Relaxed structures: Pm-3m YPt3(111) on I-42d SiO2(101)

3 cells of YPt3(111) on 4 of SiO2(101), with [11-2] along [010]; the film is strained by +1.3% and −2.4% in the plane and +0.6% along its normal. The learned potential PET-MAD placed the film on the substrate, for up to three pairs of terminations. DFT then relaxed up to 6 Å on each side of the interface, with the rest of the substrate held and the rest of the film rigid, and the same atoms of each slab alone.

The interface (80 O, 45 Pt, 40 Si and 15 Y atoms), relaxed in r2SCAN+rVV10:
180
Lattice="-9.7713 0 0 -4.8856 -8.7825 0 0 0 44.8" pbc="T T F"
O -11.681 -6.268 6.86
O -6.796 -6.268 6.86
Si -12.254 -6.561 8.252
Si -7.369 -6.561 8.252
O -13.494 -7.641 8.429
O -8.608 -7.641 8.429
O -11.11 -3.245 8.461
O -6.225 -3.245 8.461
Si -10.04 -2.191 8.914
Si -5.154 -2.191 8.914
O -5.521 -0.689 8.949
O -0.635 -0.689 8.949
O -8.03 -5.207 9.037
O -3.144 -5.207 9.037
O -8.594 -2.635 9.286
O -3.708 -2.635 9.286
Si -9.822 -7.939 9.408
Si -4.936 -7.939 9.408
O -11.121 -7.025 9.398
O -6.236 -7.025 9.398
Si -7.444 -3.815 9.427
Si -2.558 -3.815 9.427
O -14.155 -8.125 10.919
O -9.269 -8.125 10.919
O -11.702 -3.647 10.906
O -6.816 -3.647 10.906
Si -9.771 -8.154 12.453
Si -4.886 -8.154 12.453
O -8.55 -4.814 12.523
O -3.664 -4.814 12.523
Si -7.329 -3.762 12.453
Si -2.443 -3.762 12.453
O -6.107 -0.422 12.523
O -1.221 -0.422 12.523
O -10.299 -6.716 12.961
O -5.413 -6.716 12.961
O -7.856 -2.325 12.961
O -2.97 -2.325 12.961
O -13.435 -8.618 13.399
O -8.55 -8.618 13.399
O -10.993 -4.227 13.399
O -6.107 -4.227 13.399
Si -9.771 -5.279 13.468
Si -4.886 -5.279 13.468
Si -7.329 -0.887 13.468
Si -2.443 -0.887 13.468
O -9.244 -5.357 14.991
O -4.359 -5.357 14.991
O -6.801 -0.966 14.991
O -1.916 -0.966 14.991
Si -9.771 -5.436 16.513
Si -4.886 -5.436 16.513
Si -7.328 -1.044 16.513
Si -2.443 -1.044 16.513
O -10.993 -6.487 16.582
O -6.107 -6.487 16.582
O -8.55 -2.096 16.582
O -3.664 -2.096 16.582
O -12.741 -8.389 17.021
O -7.856 -8.389 17.021
O -10.299 -3.998 17.021
O -5.413 -3.998 17.021
Si -12.214 -6.952 17.528
Si -7.329 -6.952 17.528
O -8.55 -5.901 17.459
O -3.664 -5.901 17.459
Si -9.771 -2.561 17.528
Si -4.886 -2.561 17.528
O -6.107 -1.509 17.459
O -1.221 -1.509 17.459
O -11.687 -7.03 19.051
O -6.801 -7.03 19.051
O -9.244 -2.639 19.051
O -4.359 -2.639 19.051
O -13.435 -8.16 20.642
O -8.55 -8.16 20.642
Si -12.214 -7.109 20.573
Si -7.329 -7.109 20.573
O -10.993 -3.769 20.642
O -6.107 -3.769 20.642
Si -9.771 -2.718 20.573
Si -4.886 -2.718 20.573
O -12.741 -5.672 21.081
O -7.856 -5.672 21.081
O -10.298 -1.28 21.081
O -5.413 -1.28 21.081
O -10.982 -7.59 21.535
O -6.104 -7.576 21.52
O -8.549 -3.161 21.493
O -3.663 -3.177 21.509
Si -9.753 -8.648 21.624
Si -4.878 -8.627 21.621
Si -7.345 -4.218 21.56
Si -2.447 -4.23 21.561
O -11.663 -4.32 23.056
O -6.898 -4.203 23.096
O -4.311 -0.102 23.141
O -14.124 -8.662 23.154
O -9.052 -5.372 24.193
O -4.098 -5.037 24.311
Si -7.596 -4.694 24.46
Si -2.601 -4.422 24.492
Si -4.698 -0.313 24.706
Si -9.4 -0.089 24.761
O -5.764 -1.517 24.902
O -6.602 -5.863 24.982
O -0.995 -0.905 24.998
O -2.629 -2.959 25.12
O -10.145 -7.659 25.204
Si -9.983 -6.06 25.36
Si -5.039 -5.843 25.354
O -11.49 -5.462 25.357
O -8.154 -0.863 25.394
O -4.536 -7.397 25.5
O -7.681 -3.414 25.47
O -3.463 -0.649 25.754
Si -7.012 -1.925 25.922
Si -2.087 -1.658 25.953
O -9.237 -5.58 26.7
O -4.856 -5.188 26.815
Y -8.927 -3.768 27.961
Pt -1.651 -2.279 28.14
Y -4.108 -0.762 28.094
Y -4.07 -6.758 28.161
Pt -6.613 -2.068 28.196
Pt -6.49 -8.162 28.439
Pt -11.412 -8.066 28.413
Pt -4.085 -3.611 28.367
Pt -9.021 -0.819 28.374
Pt -8.907 -6.754 28.464
Pt -11.487 -5.193 28.458
Pt -6.528 -5.174 28.464
Pt -8.153 -5.121 30.642
Pt -10.569 -3.658 30.578
Pt -8.147 -2.294 30.634
Pt -3.29 -2.245 30.592
Pt -13.057 -8.131 30.694
Pt -8.229 -8.144 30.653
Pt -5.716 -6.665 30.697
Y -10.612 -6.63 30.714
Pt -3.297 -5.208 30.686
Y -5.707 -3.705 30.679
Pt -5.712 -0.84 30.651
Y -0.845 -0.816 30.682
Pt -9.817 -8.118 33.022
Pt -4.931 -8.118 33.022
Pt -12.26 -6.655 33.022
Y -7.374 -6.655 33.022
Pt -9.817 -5.191 33.022
Pt -4.931 -5.191 33.022
Pt -7.374 -3.727 33.022
Y -2.489 -3.727 33.022
Pt -9.817 -2.264 33.022
Pt -4.931 -2.264 33.022
Y -7.374 -0.8 33.022
Pt -2.489 -0.8 33.022
Pt -11.451 -8.093 35.382
Pt -6.567 -8.146 35.382
Pt -9.028 -6.656 35.385
Y -4.14 -6.656 35.372
Pt -11.453 -5.219 35.382
Pt -6.566 -5.166 35.382
Y -9.025 -3.728 35.372
Pt -4.143 -3.729 35.385
Pt -6.567 -2.291 35.382
Pt -1.68 -2.238 35.382
Pt -9.028 -0.801 35.385
Y -4.14 -0.801 35.372
Pt -13.124 -8.103 37.696
Pt -8.239 -8.139 37.695
Pt -5.785 -6.656 37.693
Pt -8.239 -5.175 37.696
Pt -3.353 -5.212 37.695
Pt -10.671 -3.728 37.693
Pt -8.239 -2.284 37.695
Pt -3.353 -2.248 37.696
Pt -5.785 -0.801 37.693
Y -10.667 -6.657 37.946
Y -5.782 -3.729 37.946
Y -0.896 -0.802 37.946

The strained slab of Pm-3m YPt3(111) alone (45 Pt and 15 Y atoms), relaxed in r2SCAN+rVV10:
60
Lattice="-9.7713 0 0 -4.8856 -8.7825 0 0 0 23.04" pbc="T T F"
Y -4.05 -6.694 6.638
Y -8.936 -3.766 6.637
Y -4.05 -0.839 6.637
Pt -6.488 -8.16 6.855
Pt -11.366 -8.135 6.862
Pt -8.944 -6.694 6.869
Pt -11.373 -5.232 6.855
Pt -6.482 -5.206 6.862
Pt -4.059 -3.765 6.867
Pt -6.488 -2.303 6.857
Pt -1.596 -2.281 6.864
Pt -8.945 -0.84 6.867
Pt -8.156 -8.176 9.155
Pt -13.042 -8.134 9.154
Y -10.588 -6.689 9.165
Pt -5.693 -6.69 9.151
Pt -8.157 -5.206 9.154
Pt -3.271 -5.249 9.155
Pt -10.579 -3.763 9.15
Y -5.702 -3.761 9.165
Pt -8.156 -2.321 9.155
Pt -3.271 -2.279 9.154
Pt -5.694 -0.835 9.15
Y -0.816 -0.834 9.165
Pt -9.8 -8.153 11.521
Pt -4.914 -8.153 11.521
Pt -12.243 -6.689 11.521
Y -7.357 -6.689 11.521
Pt -9.8 -5.225 11.521
Pt -4.914 -5.225 11.521
Pt -7.357 -3.762 11.521
Y -2.472 -3.762 11.521
Pt -9.8 -2.298 11.521
Pt -4.914 -2.298 11.521
Y -7.357 -0.834 11.521
Pt -2.472 -0.834 11.521
Pt -6.55 -8.181 13.881
Pt -11.434 -8.127 13.881
Pt -9.011 -6.691 13.884
Y -4.123 -6.69 13.871
Pt -11.435 -5.253 13.881
Pt -6.549 -5.2 13.881
Y -9.008 -3.763 13.871
Pt -4.126 -3.763 13.884
Pt -6.55 -2.326 13.881
Pt -1.663 -2.272 13.881
Pt -9.011 -0.836 13.884
Y -4.123 -0.835 13.871
Pt -8.222 -8.174 16.194
Pt -13.107 -8.137 16.195
Pt -5.768 -6.69 16.192
Pt -8.222 -5.21 16.195
Pt -3.337 -5.246 16.194
Pt -10.654 -3.763 16.192
Pt -8.222 -2.319 16.194
Pt -3.336 -2.282 16.195
Pt -5.768 -0.835 16.192
Y -10.65 -6.691 16.445
Y -5.765 -3.764 16.445
Y -0.879 -0.836 16.445

The interface (80 O, 45 Pt, 40 Si and 15 Y atoms), relaxed in r2SCAN+rVV10:
180
Lattice="-9.7713 0 0 -4.8856 -8.7825 0 0 0 46.08" pbc="T T F"
O -11.187 -6.924 7.121
O -6.301 -6.924 7.121
O -13.123 -8.435 8.434
O -8.237 -8.435 8.434
Si -11.746 -7.492 8.416
Si -6.86 -7.492 8.416
O -10.792 -8.552 9.312
O -5.907 -8.552 9.312
Si -9.273 -0.116 9.504
Si -4.388 -0.116 9.504
O -12.079 -6.423 9.677
O -7.193 -6.423 9.677
O -9.215 -1.656 10.018
O -4.329 -1.656 10.018
O -13.736 -7.893 11.112
O -8.851 -7.893 11.112
Si -12.434 -6.691 11.184
Si -7.548 -6.691 11.184
O -11.158 -3.329 11.193
O -6.272 -3.329 11.193
Si -9.934 -2.278 11.347
Si -5.048 -2.278 11.347
O -7.99 -5.33 11.916
O -3.104 -5.33 11.916
O -11.269 -7.283 12.135
O -6.383 -7.283 12.135
O -5.637 -0.977 12.129
O -0.752 -0.977 12.129
Si -7.429 -3.827 12.235
Si -2.543 -3.827 12.235
O -8.734 -2.9 12.206
O -3.848 -2.9 12.206
Si -10.018 -8.256 12.32
Si -5.133 -8.256 12.32
O -14.13 -8.075 13.715
O -9.244 -8.075 13.715
O -11.687 -3.684 13.715
O -6.801 -3.684 13.715
Si -9.771 -8.154 15.237
Si -4.886 -8.154 15.237
Si -7.329 -3.762 15.237
Si -2.443 -3.762 15.237
O -8.55 -4.814 15.307
O -3.664 -4.814 15.307
O -6.107 -0.422 15.307
O -1.221 -0.422 15.307
O -10.299 -6.716 15.745
O -5.413 -6.716 15.745
O -7.856 -2.325 15.745
O -2.97 -2.325 15.745
O -13.435 -8.618 16.183
O -8.55 -8.618 16.183
O -10.993 -4.227 16.183
O -6.107 -4.227 16.183
Si -9.771 -5.279 16.252
Si -4.886 -5.279 16.252
Si -7.329 -0.887 16.252
Si -2.443 -0.887 16.252
O -9.244 -5.357 17.775
O -4.359 -5.357 17.775
O -6.801 -0.966 17.775
O -1.916 -0.966 17.775
Si -9.771 -5.436 19.297
Si -4.886 -5.436 19.297
Si -7.328 -1.044 19.297
Si -2.443 -1.044 19.297
O -10.993 -6.487 19.366
O -6.107 -6.487 19.366
O -8.55 -2.096 19.366
O -3.664 -2.096 19.366
O -12.741 -8.389 19.805
O -7.856 -8.389 19.805
O -10.299 -3.998 19.805
O -5.413 -3.998 19.805
O -8.55 -5.901 20.243
O -3.664 -5.901 20.243
O -6.107 -1.509 20.243
O -1.221 -1.509 20.243
Si -12.214 -6.952 20.312
Si -7.329 -6.952 20.312
Si -9.771 -2.561 20.312
Si -4.886 -2.561 20.312
O -11.687 -7.03 21.835
O -6.801 -7.03 21.835
O -9.244 -2.639 21.835
O -4.359 -2.639 21.835
O -8.606 -8.124 23.342
Si -12.046 -6.492 23.327
Si -5.056 -2.616 23.324
Si -7.316 -7.153 23.368
Si -9.569 -2.253 23.363
O -5.663 -1.121 23.439
O -3.846 -6.845 23.479
O -1.384 -2.42 23.597
O -9.17 -0.71 23.586
O -11.859 -4.93 23.714
O -6.235 -3.654 23.743
O -7.806 -5.706 23.881
Si -9.952 -8.571 24.121
O -11.042 -7.38 24.229
Si -4.529 -8.06 24.295
O -6.127 -7.733 24.325
O -8.769 -3.271 24.333
O -3.849 -2.978 24.321
Si -2.315 -3.463 24.402
Si -7.516 -4.267 24.54
O -4.692 -0.203 25.622
O -13.502 -8.07 25.691
O -1.927 -3.316 25.962
O -7.333 -4.544 26.178
O -8.996 -6.593 26.537
O -7.247 -1.529 26.501
Si -7.794 -0.078 26.852
Si -9.571 -8.089 26.961
O -11.271 -7.925 27.292
Si -8.029 -5.572 27.41
O -2.99 -5.075 27.517
Si -2.505 -3.514 27.482
O -3.453 -0.059 27.771
Y -6.585 -2.943 27.966
O -9.05 -0.13 27.951
Pt -3.941 -2.069 28.686
Y -1.486 -0.162 28.919
Y -11.397 -6.024 29.021
Pt -6.54 -5.999 29.157
Pt -8.858 -4.461 29.224
Pt -11.048 -3.004 29.325
Pt -4.271 -4.616 29.37
Pt -8.946 -7.451 29.521
Pt -13.816 -7.348 29.485
Pt -8.603 -1.671 29.485
Pt -6.132 -0.394 29.563
Y -3.204 -3.013 31.549
Pt -5.725 -7.434 31.639
Pt -5.67 -4.449 31.609
Pt -8.05 -3.025 31.643
Pt -10.567 -1.493 31.634
Pt -10.54 -7.318 31.677
Pt -12.972 -5.941 31.652
Y -8.077 -5.896 31.68
Pt -10.542 -4.477 31.653
Pt -5.642 -1.662 31.736
Y -8.071 -0.074 31.732
Pt -3.224 -0.137 31.657
Pt -12.185 -7.39 34.022
Pt -7.3 -7.39 34.022
Pt -9.742 -5.926 34.022
Y -4.857 -5.926 34.022
Pt -12.185 -4.462 34.022
Pt -7.3 -4.462 34.022
Y -9.742 -2.999 34.022
Pt -4.857 -2.999 34.022
Pt -7.3 -1.535 34.022
Pt -2.414 -1.535 34.022
Pt -9.742 -0.071 34.022
Y -4.857 -0.071 34.022
Pt -13.821 -7.418 36.382
Pt -8.934 -7.364 36.382
Y -11.393 -5.927 36.372
Pt -6.511 -5.928 36.386
Pt -8.935 -4.49 36.382
Pt -4.048 -4.437 36.382
Pt -11.397 -3 36.386
Y -6.508 -3 36.372
Pt -4.05 -1.563 36.382
Pt -8.934 -1.51 36.382
Pt -6.511 -0.072 36.386
Y -1.622 -0.072 36.372
Pt -10.607 -7.374 38.696
Pt -5.722 -7.411 38.695
Pt -13.039 -5.927 38.693
Pt -10.607 -4.483 38.695
Pt -5.721 -4.447 38.696
Pt -8.153 -3 38.693
Pt -5.722 -1.556 38.695
Pt -10.607 -1.519 38.696
Pt -3.267 -0.072 38.693
Y -8.15 -5.928 38.946
Y -3.264 -3.001 38.946
Y -8.15 -0.073 38.946
